Relaxed structures: C2 Ni5Ge3(100) on C2/c Y2SiO5(10-1)

2 cells of Ni5Ge3(100) on 1 of Y2SiO5(10-1), with [010] along [010]; the film is strained by +0.7% and −0.7% in the plane and +0.2% along its normal. The learned potential PET-MAD placed the film on the substrate, for up to three pairs of terminations. DFT then relaxed up to 6 Å on each side of the interface, with the rest of the substrate held and the rest of the film rigid, and the same atoms of each slab alone.

The interface (36 Ge, 60 Ni, 80 O, 16 Si and 32 Y atoms), relaxed in r2SCAN+rVV10:
224
Lattice="6.704 0 0 0 12.4875 0 0 0 48" pbc="T T F"
O 2.984 3.178 7.222
O 0.395 9.418 7.197
O 1.784 0.654 7.359
O 1.585 6.897 7.362
Y 1.71 4.808 7.922
Y 1.655 11.051 7.916
Si 2.59 1.858 8.072
Si 0.768 8.102 8.061
O 6.327 4.35 8.152
O 3.739 10.589 8.153
O 3.911 1.316 8.909
Y 5.967 2.315 8.866
O 6.143 7.563 8.887
Y 4.083 8.552 8.868
O 1.522 2.506 9.187
O 1.824 8.751 9.187
O 6.327 0.091 9.554
O 3.731 6.327 9.554
Y 5.83 5.545 9.957
Y 4.233 11.784 9.962
O 1.383 5.298 10.134
O 1.971 11.54 10.131
O 5.968 3.351 10.748
O 4.085 9.591 10.75
Si 2.751 5.924 10.794
Si 0.605 12.168 10.79
Y 1.646 3.095 11.325
Y 1.706 9.342 11.324
O 3.372 4.613 11.529
O 6.68 10.858 11.521
O 0.918 0.916 11.761
O 2.44 7.162 11.76
O 5.743 5.852 12.278
O 4.314 12.095 12.281
O 3.344 2.121 12.565
O 0.009 8.365 12.565
Y 5.062 3.652 12.757
Y 4.994 9.896 12.757
O 0.649 3.321 13.237
O 2.703 9.565 13.237
Si 3.963 0.807 13.308
Si 6.093 7.051 13.308
Y 0.849 1.166 13.98
Y 2.503 7.409 13.98
O 5.29 1.431 14.052
O 4.766 7.675 14.052
O 2.914 0.32 14.454
O 0.438 6.564 14.454
O 2.914 5.276 14.654
O 0.438 11.52 14.654
O 5.29 4.165 15.057
Y 0.849 4.43 15.129
O 4.766 10.408 15.057
Y 2.503 10.674 15.129
Si 3.963 4.789 15.801
Si 6.093 11.032 15.801
O 0.649 2.274 15.872
O 2.703 8.518 15.872
Y 5.062 1.943 16.352
Y 4.994 8.187 16.352
O 3.344 3.474 16.543
O 0.009 9.718 16.543
O 4.334 6.005 16.794
O 5.722 12.249 16.794
O 0.982 4.715 17.381
O 2.37 10.959 17.381
O 3.361 1.002 17.632
O 6.695 7.246 17.632
Y 1.642 2.533 17.823
Y 1.71 8.777 17.823
O 6.055 2.202 18.303
O 4.001 8.446 18.303
Si 0.611 5.932 18.374
Si 2.741 12.175 18.374
Y 5.855 0.046 19.046
Y 4.201 6.29 19.046
O 1.414 0.312 19.118
O 1.938 6.556 19.118
O 6.266 5.444 19.521
O 3.79 11.688 19.521
O 3.79 4.157 19.721
O 6.266 10.4 19.721
O 1.414 3.046 20.123
O 1.938 9.289 20.123
Y 5.855 3.311 20.195
Y 4.201 9.555 20.195
O 6.055 1.155 20.938
Si 2.741 3.669 20.867
O 4.001 7.399 20.938
Si 0.611 9.913 20.867
Y 1.642 0.824 21.418
Y 1.71 7.068 21.418
O 6.674 8.574 21.541
O 3.372 2.341 21.595
O 0.974 11.144 21.84
O 2.402 4.864 21.904
O 5.765 3.556 22.437
O 4.299 9.831 22.449
O 0.012 6.092 22.635
Y 5.004 7.614 22.821
O 3.258 12.335 22.83
Y 5.085 1.37 22.868
O 0.707 1.184 23.382
Si 6.118 4.788 23.405
O 2.674 7.298 23.429
Si 4.011 11.029 23.49
O 4.774 5.404 24.119
Y 1.025 11.489 24.101
O 5.381 11.717 24.077
Y 2.521 5.195 24.209
O 0.542 9.322 24.373
O 0.433 4.365 24.61
O 3.059 10.546 24.73
O 4.817 8.119 25.014
O 5.276 1.949 25.071
O 2.863 3.089 25.099
Y 0.816 2.184 25.34
Y 2.505 8.361 25.328
Si 6.224 8.776 25.502
O 0.619 0.111 25.945
Si 4.107 2.595 26.001
O 3.018 6.32 26.112
O 0.338 7.477 26.064
Y 5.206 6.033 26.342
O 5.834 10.02 26.441
Y 5.276 12.133 26.4
O 4.729 3.866 26.814
O 3.7 1.282 26.893
Ni 2.59 6.6 28.014
Ni 6.116 3.529 28.139
Ni 2.483 0.459 28.172
Ni 6.104 9.8 28.296
Ge 1.49 4.562 28.61
Ge 0.394 1.502 28.722
Ge 0.423 7.713 28.675
Ge 1.52 10.845 28.688
Ni 4.726 1.479 28.835
Ni 3.858 4.521 28.763
Ni 4.745 7.701 28.793
Ni 3.841 10.837 28.815
Ni 6.08 5.638 29.393
Ni 2.515 8.708 29.383
Ni 6.052 11.877 29.492
Ni 2.515 2.448 29.585
Ge 3.89 6.289 30.347
Ni 1.575 6.486 30.294
Ge 3.845 0.057 30.4
Ni 1.516 0.264 30.383
Ge 4.734 3.222 30.427
Ni 0.358 3.482 30.371
Ge 4.739 9.433 30.38
Ni 0.389 9.711 30.442
Ni 5.879 1.202 31.145
Ni 2.713 4.301 31.154
Ni 5.926 7.422 31.161
Ni 2.708 10.503 31.182
Ge 0.199 5.361 31.833
Ge 1.709 8.408 31.811
Ge 1.67 2.217 31.851
Ge 0.147 11.597 31.869
Ni 2.704 0.111 32.547
Ni 2.721 6.362 32.52
Ni 5.835 9.49 32.547
Ni 5.866 3.254 32.551
Ge 4.737 1.174 33.22
Ge 4.742 7.408 33.212
Ge 3.82 4.286 33.261
Ge 3.815 10.522 33.269
Ni 0.358 1.073 33.417
Ni 1.485 4.191 33.411
Ni 0.358 7.316 33.417
Ni 1.485 10.434 33.411
Ni 2.61 2.031 34.125
Ni 5.962 5.14 34.145
Ni 2.61 8.275 34.125
Ni 5.962 11.384 34.145
Ni 4.873 2.949 34.854
Ni 3.734 6.117 34.858
Ni 4.873 9.192 34.854
Ni 3.734 12.361 34.858
Ge 0.493 2.882 35.049
Ge 1.407 6.015 35.028
Ge 0.493 9.126 35.049
Ge 1.407 12.258 35.028
Ni 2.567 3.914 35.74
Ni 2.567 10.158 35.74
Ni 6.045 0.777 35.764
Ni 6.045 7.02 35.764
Ge 3.587 1.831 36.409
Ge 4.993 4.943 36.402
Ge 3.587 8.075 36.409
Ge 4.993 11.187 36.402
Ni 6.033 2.859 37.108
Ni 2.546 5.985 37.102
Ni 6.033 9.103 37.108
Ni 2.546 12.229 37.102
Ge 0.43 0.778 37.882
Ge 1.452 3.899 37.863
Ge 0.43 7.022 37.882
Ge 1.452 10.143 37.863
Ni 4.742 0.693 38.074
Ni 3.835 3.824 38.07
Ni 4.742 6.937 38.074
Ni 3.835 10.068 38.07
Ni 2.487 1.776 38.543
Ni 6.101 4.897 38.538
Ni 2.487 8.02 38.543
Ni 6.101 11.141 38.538
Ni 0.151 2.696 39.468
Ni 1.747 5.813 39.47
Ni 0.151 8.94 39.468
Ni 1.747 12.057 39.47
Ge 4.573 2.374 39.871
Ge 4.026 5.491 39.882
Ge 4.573 8.618 39.871
Ge 4.026 11.735 39.882
Ni 6.077 0.453 40.243
Ni 2.523 3.572 40.244
Ni 6.077 6.697 40.243
Ni 2.523 9.816 40.244
Ge 1.567 1.471 40.856
Ge 0.321 4.596 40.851
Ge 1.567 7.715 40.856
Ge 0.321 10.84 40.851

The strained slab of C2 Ni5Ge3(100) alone (36 Ge and 60 Ni atoms), relaxed in r2SCAN+rVV10:
96
Lattice="6.704 0 0 0 12.4875 0 0 0 25.6" pbc="T T F"
Ni 2.488 0.368 6.493
Ni 6.013 3.487 6.498
Ni 2.488 6.612 6.493
Ni 6.013 9.731 6.498
Ge 0.357 1.417 6.812
Ge 1.438 4.541 6.806
Ge 0.357 7.661 6.812
Ge 1.438 10.785 6.806
Ni 4.677 1.437 6.997
Ni 3.816 4.558 6.993
Ni 4.677 7.681 6.997
Ni 3.816 10.802 6.993
Ni 2.464 2.478 7.679
Ni 6.028 5.604 7.672
Ni 2.464 8.722 7.679
Ni 6.028 11.847 7.672
Ge 3.811 0.046 8.581
Ni 1.448 0.316 8.643
Ge 4.692 3.173 8.575
Ni 0.355 3.469 8.65
Ge 3.811 6.29 8.581
Ni 1.448 6.56 8.643
Ge 4.692 9.417 8.575
Ni 0.355 9.713 8.65
Ni 5.853 1.187 9.382
Ni 2.67 4.294 9.4
Ni 5.853 7.43 9.382
Ni 2.67 10.538 9.4
Ge 1.673 2.211 10.061
Ge 0.103 5.346 10.071
Ge 1.673 8.455 10.061
Ge 0.103 11.59 10.071
Ni 2.687 0.122 10.765
Ni 5.79 3.256 10.753
Ni 2.687 6.365 10.765
Ni 5.79 9.5 10.753
Ge 4.705 1.173 11.441
Ge 4.705 7.417 11.441
Ge 3.777 4.291 11.488
Ge 3.777 10.534 11.488
Ni 0.32 1.081 11.638
Ni 1.447 4.199 11.632
Ni 0.32 7.324 11.638
Ni 1.447 10.443 11.632
Ni 2.573 2.039 12.346
Ni 2.573 8.283 12.346
Ni 5.925 5.149 12.366
Ni 5.925 11.392 12.366
Ni 4.836 2.957 13.075
Ni 3.697 6.125 13.079
Ni 4.836 9.2 13.075
Ni 3.697 12.369 13.079
Ge 1.37 6.023 13.249
Ge 1.37 12.267 13.249
Ge 0.456 2.89 13.27
Ge 0.456 9.134 13.27
Ni 6.008 0.785 13.985
Ni 2.53 3.922 13.961
Ni 6.008 7.029 13.985
Ni 2.53 10.166 13.961
Ge 3.549 1.839 14.63
Ge 4.955 4.951 14.623
Ge 3.549 8.083 14.63
Ge 4.955 11.195 14.623
Ni 5.996 2.867 15.329
Ni 2.508 5.993 15.323
Ni 5.996 9.111 15.329
Ni 2.508 12.237 15.323
Ge 0.393 0.786 16.103
Ge 1.414 3.908 16.084
Ge 0.393 7.03 16.103
Ge 1.414 10.151 16.084
Ni 4.704 0.701 16.295
Ni 3.798 3.832 16.291
Ni 4.704 6.945 16.295
Ni 3.798 10.076 16.291
Ni 2.45 1.784 16.764
Ni 6.064 4.905 16.759
Ni 2.45 8.028 16.764
Ni 6.064 11.149 16.759
Ni 0.114 2.705 17.689
Ni 1.71 5.821 17.691
Ni 0.114 8.948 17.689
Ni 1.71 12.065 17.691
Ge 4.535 2.383 18.092
Ge 3.988 5.499 18.104
Ge 4.535 8.627 18.092
Ge 3.988 11.743 18.104
Ni 6.04 0.461 18.464
Ni 2.485 3.58 18.465
Ni 6.04 6.705 18.464
Ni 2.485 9.824 18.465
Ge 1.529 1.479 19.077
Ge 0.283 4.604 19.072
Ge 1.529 7.723 19.077
Ge 0.283 10.848 19.072

The interface (36 Ge, 60 Ni, 80 O, 16 Si and 32 Y atoms), relaxed in r2SCAN+rVV10:
224
Lattice="6.704 0 0 0 12.4875 0 0 0 48" pbc="T T F"
O 3.948 6.205 6.906
O 6.107 12.444 6.908
O 1.373 5.324 7.345
O 1.976 11.562 7.342
Y 5.904 5.537 7.493
Y 4.15 11.778 7.489
Si 2.784 5.902 7.974
Si 0.568 12.144 7.975
O 6 3.556 8.099
O 4.055 9.799 8.1
Y 1.461 3.179 8.606
Y 1.892 9.421 8.607
O 0.897 0.965 8.914
O 3.217 4.616 8.914
O 2.464 7.208 8.916
O 0.14 10.86 8.921
O 5.678 5.846 9.632
O 4.377 12.091 9.628
O 3.307 2.072 9.747
O 0.044 8.314 9.748
Y 4.96 3.655 10.026
Y 5.098 9.901 10.026
O 0.611 3.321 10.537
O 2.741 9.565 10.537
Si 3.933 0.823 10.579
Si 6.122 7.066 10.582
Y 0.798 1.146 11.204
Y 2.554 7.391 11.205
O 5.234 1.468 11.338
O 4.821 7.712 11.34
O 2.868 0.327 11.698
O 0.482 6.572 11.704
O 2.921 5.271 11.94
O 0.429 11.515 11.939
O 5.29 4.165 12.342
O 4.766 10.408 12.342
Y 0.849 4.43 12.415
Y 2.503 10.674 12.415
Si 3.963 4.789 13.086
Si 6.093 11.032 13.086
O 0.649 2.274 13.158
O 2.703 8.518 13.158
Y 5.062 1.943 13.638
Y 4.994 8.187 13.638
O 3.344 3.474 13.829
O 0.009 9.718 13.829
O 4.334 6.005 14.08
O 5.722 12.249 14.08
O 0.982 4.715 14.667
O 2.37 10.959 14.667
O 3.361 1.002 14.918
O 6.695 7.246 14.918
Y 1.642 2.533 15.109
Y 1.71 8.777 15.109
O 6.055 2.202 15.589
O 4.001 8.446 15.589
Si 0.611 5.932 15.66
Si 2.741 12.175 15.66
Y 5.855 0.046 16.331
Y 4.201 6.29 16.331
O 1.414 0.312 16.404
O 1.938 6.556 16.404
O 6.266 5.444 16.806
O 3.79 11.688 16.806
O 3.79 4.157 17.006
O 6.266 10.4 17.006
O 1.414 3.046 17.409
O 1.938 9.289 17.409
Y 5.855 3.311 17.481
Y 4.201 9.555 17.481
O 6.055 1.155 18.224
Si 2.741 3.669 18.153
O 4.001 7.399 18.224
Si 0.611 9.913 18.153
Y 1.642 0.824 18.704
Y 1.71 7.068 18.704
O 3.361 2.355 18.895
O 6.695 8.599 18.895
O 2.37 4.886 19.146
O 0.982 11.13 19.146
O 5.722 3.596 19.733
O 4.334 9.84 19.733
O 0.009 6.127 19.984
O 3.344 12.37 19.984
Y 5.062 1.414 20.175
Y 4.994 7.658 20.175
O 0.649 1.083 20.655
Si 6.093 4.812 20.726
O 2.703 7.327 20.655
Si 3.963 11.056 20.726
Y 2.503 5.176 21.389
Y 0.837 11.395 21.394
O 4.776 5.45 21.488
O 5.277 11.667 21.488
O 2.878 10.52 21.804
O 0.445 4.348 21.874
O 2.935 3.051 22.032
O 0.439 9.273 22.183
O 5.309 1.974 22.454
Y 0.868 2.197 22.507
O 4.776 8.165 22.548
Y 2.517 8.451 22.581
O 0.659 0.054 23.231
Si 3.971 2.567 23.192
O 2.688 6.259 23.334
Si 6.089 8.794 23.33
Y 4.976 5.956 23.782
Y 5.08 12.207 23.796
O 3.372 1.266 23.947
O 6.678 7.455 24.07
O 4.3 3.795 24.197
O 5.754 9.984 24.357
O 3.232 11.193 24.64
O 1.04 2.491 24.712
O 2.391 8.633 24.877
O 6.613 4.968 25.105
Y 1.597 0.28 25.176
Y 1.675 6.471 25.242
Si 2.808 9.997 25.64
O 6.118 12.405 25.672
Si 0.618 3.637 25.753
O 3.954 6.206 25.83
Y 4.279 3.942 26.432
O 1.998 4.316 26.368
O 1.518 10.695 26.396
Y 5.988 10.517 26.587
O 6.232 3.011 26.776
O 3.935 9.776 26.781
Ge 3.525 0.963 27.645
Ge 3.893 6.877 27.578
Ni 2.208 11.268 28.235
Ni 6.014 1.835 28.348
Ni 2.304 4.886 28.286
Ni 5.882 7.76 28.54
Ni 3.641 8.974 28.602
Ge 1.266 8.976 28.913
Ge 0.284 5.804 28.976
Ni 3.737 2.866 29.139
Ge 0.277 12.236 29.056
Ge 1.422 2.764 29.152
Ni 4.68 5.568 29.182
Ni 4.704 12.198 29.16
Ni 2.457 6.932 29.664
Ni 5.872 9.947 29.756
Ni 2.482 0.587 29.884
Ni 5.981 3.658 29.997
Ge 3.714 10.679 30.542
Ni 1.517 4.746 30.647
Ge 4.642 7.683 30.604
Ni 1.398 10.845 30.608
Ni 0.25 1.479 30.701
Ge 4.631 1.448 30.767
Ni 0.307 7.872 30.756
Ge 3.816 4.456 30.928
Ni 2.662 8.681 31.42
Ni 2.561 2.457 31.497
Ni 5.85 5.649 31.458
Ni 5.766 11.799 31.46
Ge 1.627 6.61 32.146
Ge 1.604 0.326 32.167
Ge 0.159 3.527 32.178
Ge 0.05 9.76 32.167
Ni 2.621 10.751 32.807
Ni 5.772 1.407 32.875
Ni 2.549 4.509 32.916
Ni 5.719 7.661 32.857
Ge 4.633 5.561 33.526
Ge 4.633 11.804 33.526
Ge 3.715 2.429 33.577
Ge 3.715 8.673 33.577
Ni 1.382 2.348 33.728
Ni 0.255 5.473 33.734
Ni 1.382 8.592 33.728
Ni 0.255 11.717 33.734
Ni 2.508 0.188 34.442
Ni 2.508 6.432 34.442
Ni 5.859 3.297 34.462
Ni 5.859 9.541 34.462
Ni 4.771 1.106 35.171
Ni 3.632 4.274 35.175
Ni 4.771 7.349 35.171
Ni 3.632 10.518 35.175
Ge 1.305 4.172 35.345
Ge 1.305 10.416 35.345
Ge 0.391 1.039 35.366
Ge 0.391 7.283 35.366
Ni 2.462 2.082 36.034
Ni 2.462 8.326 36.034
Ni 5.96 5.185 36.083
Ni 5.96 11.428 36.083
Ge 4.944 3.109 36.721
Ge 3.449 6.235 36.716
Ge 4.944 9.353 36.721
Ge 3.449 12.479 36.716
Ni 2.394 4.14 37.424
Ni 2.394 10.384 37.424
Ni 5.914 1.006 37.453
Ni 5.914 7.25 37.453
Ge 1.322 2.071 38.126
Ge 1.322 8.315 38.126
Ge 0.334 5.164 38.234
Ge 0.334 11.408 38.234
Ni 3.666 1.999 38.276
Ni 4.637 5.037 38.302
Ni 3.666 8.242 38.276
Ni 4.637 11.281 38.302
Ni 2.455 6.085 38.91
Ni 2.455 12.329 38.91
Ni 5.912 2.996 38.973
Ni 5.912 9.239 38.973
Ni 0.27 0.938 39.774
Ni 1.519 3.792 39.84
Ni 0.27 7.181 39.774
Ni 1.519 10.035 39.84
Ge 4.68 0.703 39.984
Ge 4.68 6.947 39.984
Ge 3.879 3.702 40.156
Ge 3.879 9.946 40.156
Ni 5.97 4.991 40.405
Ni 5.97 11.235 40.405
Ni 2.596 1.628 40.509
Ni 2.596 7.872 40.509
Ge 1.461 5.778 41.125
Ge 1.461 12.022 41.125

The slab of C2/c Y2SiO5(10-1) alone (80 O, 16 Si and 32 Y atoms), relaxed in r2SCAN+rVV10:
128
Lattice="6.704 0 0 0 12.4875 0 0 0 33.6" pbc="T T F"
O 3.948 6.205 6.801
O 6.107 12.444 6.804
O 1.373 5.324 7.24
O 1.976 11.562 7.238
Y 5.904 5.537 7.388
Y 4.15 11.778 7.384
Si 2.784 5.902 7.869
Si 0.568 12.144 7.871
O 6 3.556 7.994
O 4.055 9.799 7.995
Y 1.461 3.179 8.502
Y 1.892 9.421 8.502
O 0.897 0.965 8.809
O 3.217 4.616 8.81
O 2.464 7.208 8.812
O 0.14 10.86 8.817
O 5.678 5.846 9.527
O 4.377 12.091 9.523
O 3.307 2.072 9.643
O 0.044 8.314 9.644
Y 4.96 3.655 9.922
Y 5.098 9.901 9.922
O 0.611 3.321 10.432
O 2.741 9.565 10.433
Si 3.933 0.823 10.474
Si 6.122 7.066 10.478
Y 0.798 1.146 11.099
Y 2.554 7.391 11.101
O 5.234 1.468 11.234
O 4.821 7.712 11.236
O 2.868 0.327 11.593
O 0.482 6.572 11.6
O 2.921 5.271 11.835
O 0.429 11.515 11.835
O 5.29 4.165 12.238
O 4.766 10.408 12.238
Y 0.849 4.43 12.31
Y 2.503 10.674 12.31
Si 3.963 4.789 12.982
Si 6.093 11.032 12.982
O 0.649 2.274 13.053
O 2.703 8.518 13.053
Y 5.062 1.943 13.533
Y 4.994 8.187 13.533
O 3.344 3.474 13.724
O 0.009 9.718 13.724
O 4.334 6.005 13.975
O 5.722 12.249 13.975
O 0.982 4.715 14.562
O 2.37 10.959 14.562
O 3.361 1.002 14.813
O 6.695 7.246 14.813
Y 1.642 2.533 15.004
Y 1.71 8.777 15.004
O 6.055 2.202 15.484
O 4.001 8.446 15.484
Si 0.611 5.932 15.555
Si 2.741 12.175 15.555
Y 5.855 0.046 16.227
Y 4.201 6.29 16.227
O 1.414 0.312 16.299
O 1.938 6.556 16.299
O 6.266 5.444 16.702
O 3.79 11.688 16.702
O 3.79 4.157 16.902
O 6.266 10.4 16.902
O 1.414 3.046 17.304
O 1.938 9.289 17.304
Y 5.855 3.311 17.376
Y 4.201 9.555 17.376
Si 2.741 3.669 18.048
Si 0.611 9.913 18.048
O 6.055 1.155 18.119
O 4.001 7.399 18.119
Y 1.642 0.824 18.599
Y 1.71 7.068 18.599
O 3.361 2.355 18.791
O 6.695 8.599 18.791
O 2.37 4.886 19.041
O 0.982 11.13 19.041
O 5.722 3.596 19.628
O 4.334 9.84 19.628
O 0.009 6.127 19.879
O 3.344 12.37 19.879
Y 5.062 1.414 20.07
Y 4.994 7.658 20.07
O 0.649 1.083 20.55
Si 6.093 4.812 20.622
O 2.703 7.327 20.55
Si 3.963 11.056 20.622
Y 2.512 5.164 21.283
Y 0.841 11.408 21.282
O 4.767 5.423 21.364
O 5.289 11.667 21.365
O 0.434 4.327 21.767
O 2.918 10.57 21.767
O 2.864 3.018 22.006
O 0.488 9.262 22.001
O 5.23 1.879 22.37
O 4.826 8.123 22.371
Y 0.793 2.206 22.497
Y 2.558 8.449 22.497
Si 3.929 2.528 23.128
Si 6.13 8.772 23.125
O 0.611 0.029 23.161
O 2.746 6.272 23.161
Y 5.099 5.938 23.672
Y 4.962 12.181 23.673
O 3.315 1.286 23.98
O 0.044 7.529 23.972
O 4.374 3.76 24.068
O 5.689 10.003 24.068
O 0.885 2.38 24.79
O 0.137 4.976 24.789
O 2.471 8.623 24.791
O 3.22 11.219 24.788
Y 1.464 0.17 25.09
Y 1.894 6.413 25.09
O 4.054 6.042 25.596
O 6.008 12.285 25.596
Si 0.567 3.688 25.729
Si 2.791 9.931 25.729
Y 4.153 4.066 26.21
Y 5.911 10.308 26.209
O 1.976 4.259 26.364
O 1.383 10.504 26.366
O 6.104 3.396 26.799
O 3.959 9.64 26.798

The strained slab of C2 Ni5Ge3(100) alone (36 Ge and 60 Ni atoms), relaxed in r2SCAN+rVV10:
96
Lattice="6.704 0 0 0 12.4875 0 0 0 26.88" pbc="T T F"
Ge 3.502 0.857 6.73
Ge 3.502 7.101 6.73
Ni 2.42 5.024 7.376
Ni 2.42 11.267 7.376
Ni 5.71 1.695 7.464
Ni 5.71 7.939 7.464
Ge 1.094 2.997 7.67
Ge 1.094 9.241 7.671
Ge 0.337 5.994 7.862
Ge 0.337 12.238 7.863
Ni 3.428 2.822 8.092
Ni 4.753 5.778 8.144
Ni 3.428 9.065 8.092
Ni 4.753 12.022 8.144
Ni 5.766 3.661 8.906
Ni 5.766 9.904 8.907
Ni 2.543 0.534 8.975
Ni 2.542 6.778 8.975
Ni 0.365 1.633 9.537
Ni 0.364 7.876 9.537
Ni 1.351 4.631 9.571
Ni 1.351 10.875 9.572
Ge 4.666 1.466 9.655
Ge 3.698 4.566 9.747
Ge 4.666 7.71 9.655
Ge 3.698 10.81 9.747
Ni 5.851 5.631 10.433
Ni 5.851 11.875 10.433
Ni 2.606 2.483 10.472
Ni 2.606 8.727 10.472
Ge 1.514 0.402 11.143
Ge 0.071 3.523 11.144
Ge 1.514 6.645 11.143
Ge 0.071 9.766 11.144
Ni 5.759 1.451 11.787
Ni 2.55 4.559 11.834
Ni 5.759 7.695 11.787
Ni 2.55 10.802 11.834
Ge 4.629 5.588 12.5
Ge 4.629 11.832 12.5
Ge 3.711 2.457 12.551
Ge 3.711 8.7 12.551
Ni 1.379 2.375 12.702
Ni 0.251 5.501 12.708
Ni 1.379 8.619 12.702
Ni 0.251 11.745 12.708
Ni 2.504 0.215 13.416
Ni 5.856 3.325 13.436
Ni 2.504 6.459 13.416
Ni 5.856 9.569 13.436
Ni 4.767 1.133 14.145
Ni 3.628 4.302 14.149
Ni 4.767 7.377 14.145
Ni 3.628 10.546 14.149
Ge 0.387 1.067 14.34
Ge 1.301 4.199 14.319
Ge 0.387 7.311 14.34
Ge 1.301 10.443 14.319
Ni 2.458 2.11 15.008
Ni 2.458 8.354 15.008
Ni 5.957 5.212 15.057
Ni 5.957 11.456 15.057
Ge 3.446 0.019 15.69
Ge 4.94 3.137 15.695
Ge 3.446 6.263 15.69
Ge 4.94 9.381 15.695
Ni 5.911 1.034 16.427
Ni 2.39 4.168 16.398
Ni 5.911 7.278 16.427
Ni 2.39 10.411 16.398
Ge 1.318 2.099 17.1
Ge 1.318 8.342 17.1
Ni 3.662 2.026 17.25
Ge 0.33 5.192 17.208
Ni 3.662 8.27 17.25
Ge 0.33 11.435 17.208
Ni 4.634 5.065 17.276
Ni 4.634 11.309 17.276
Ni 5.908 3.023 17.947
Ni 2.451 6.113 17.884
Ni 5.908 9.267 17.947
Ni 2.451 12.356 17.884
Ni 0.266 0.965 18.748
Ni 0.266 7.209 18.748
Ni 1.515 3.819 18.814
Ni 1.515 10.063 18.814
Ge 4.676 0.731 18.958
Ge 4.676 6.974 18.958
Ge 3.876 3.73 19.13
Ge 3.876 9.973 19.13
Ni 5.966 5.019 19.379
Ni 5.966 11.262 19.379
Ni 2.592 1.655 19.483
Ni 2.592 7.899 19.483
Ge 1.457 5.806 20.099
Ge 1.457 12.049 20.099
